Relaxed structures from a DFT study of gaseous AsBr3; name: arsenic tribromide

They can include metastable forms and fragments. An ion may have rearranged or come apart. Learned potentials proposed many of the starting structures.

The neutral form of AsBr3 (1 As and 3 Br atoms, singlet), relaxed in ωB97X-D3(BJ):
4
pbc="F F F"
As -0.737 -0.232 0.295
Br -0.675 1.319 -1.421
Br 0.768 0.761 1.745
Br 0.644 -1.848 -0.619

The cation of AsBr3 (1 As and 3 Br atoms, charge +1, doublet), relaxed in ωB97X-D3(BJ):
4
pbc="F F F"
As -0.425 -0.089 0.328
Br -1.068 1.242 -1.342
Br 1.205 0.888 1.496
Br 0.288 -2.041 -0.482

The anion of AsBr3 (1 As and 3 Br atoms, charge -1, doublet), relaxed in ωB97X-D3(BJ):
4
pbc="F F F"
As 0.128 0.496 0.033
Br -0.902 1.055 -2.294
Br 1.236 0.211 2.369
Br -0.462 -1.762 -0.108
